Relaxed structures: CdGaBiTe

In CdGaBiTe, a fraction x of the Ga atoms was replaced by Al. Every composition used one cell of 16 atoms with 4 of these sites, and the atoms and the lattice relaxed.

Cd4AlGa3Bi4Te4 (R3m), relaxed in PBEsol (GPAW):
{"group": "R3m", "cell": {"a": 9.014, "c": 22.33}, "sites": [["Al", "3a", 0, 0, 0.5], ["Bi", "3a", 0, 0, 0.1248], ["Bi", "9b", 0.0015, 0.5007, 0.125], ["Cd", "3a", 0, 0, 0.9974], ["Cd", "9b", 0.0031, 0.5016, 0.9975], ["Ga", "9b", 0.0008, 0.5004, 0.4963], ["Te", "3a", 0, 0, 0.6188], ["Te", "9b", 0.0006, 0.5003, 0.6164]]}

Cd2AlGaBi2Te2 (Pm), relaxed in r2SCAN (VASP):
{"group": "Pm", "cell": {"a": 7.864, "b": 4.542, "c": 7.962, "beta": 109.21}, "sites": [["Al", "1a", 0.9998, 0, 0.5024], ["Bi", "1a", 0.3728, 0, 0.6246], ["Bi", "1b", 0.8764, 0.5, 0.6231], ["Cd", "1a", 0.4989, 0, 0.0063], ["Cd", "1b", 0.0051, 0.5, 0.005], ["Ga", "1b", 0.5052, 0.5, 0.5141], ["Te", "1a", 0.8827, 0, 0.1491], ["Te", "1b", 0.3859, 0.5, 0.1558]]}

Cd2AlGaBi2Te2 (Pm), relaxed in PBEsol (GPAW):
{"group": "Pm", "cell": {"a": 7.811, "b": 4.511, "c": 7.881, "beta": 109.28}, "sites": [["Al", "1a", 0.0001, 0, 0.5028], ["Bi", "1a", 0.3738, 0, 0.6255], ["Bi", "1b", 0.8766, 0.5, 0.6249], ["Cd", "1a", 0.4993, 0, 0.0077], ["Cd", "1b", 0.0055, 0.5, 0.0073], ["Ga", "1b", 0.5054, 0.5, 0.5137], ["Te", "1a", 0.8813, 0, 0.1458], ["Te", "1b", 0.3848, 0.5, 0.1527]]}

Cd4Al3GaBi4Te4 (R3m), relaxed in PBEsol (GPAW):
{"group": "R3m", "cell": {"a": 9.027, "c": 22.297}, "sites": [["Al", "9b", 0.1671, 0.3342, 0.3315], ["Bi", "3a", 0, 0, 0.6251], ["Bi", "9b", 0.1674, 0.3348, 0.9582], ["Cd", "3a", 0, 0, 0.4976], ["Cd", "9b", 0.1682, 0.3364, 0.8308], ["Ga", "3a", 0, 0, 0.9946], ["Te", "3a", 0, 0, 0.1152], ["Te", "9b", 0.167, 0.334, 0.4507]]}

CdAlBiTe (R3m), relaxed in PBEsol (GPAW):
{"group": "R3m", "cell": {"a": 4.517, "c": 22.271}, "sites": [["Al", "3a", 0, 0, 0.4973], ["Bi", "3a", 0, 0, 0.125], ["Cd", "3a", 0, 0, 0.9976], ["Te", "3a", 0, 0, 0.6168]]}
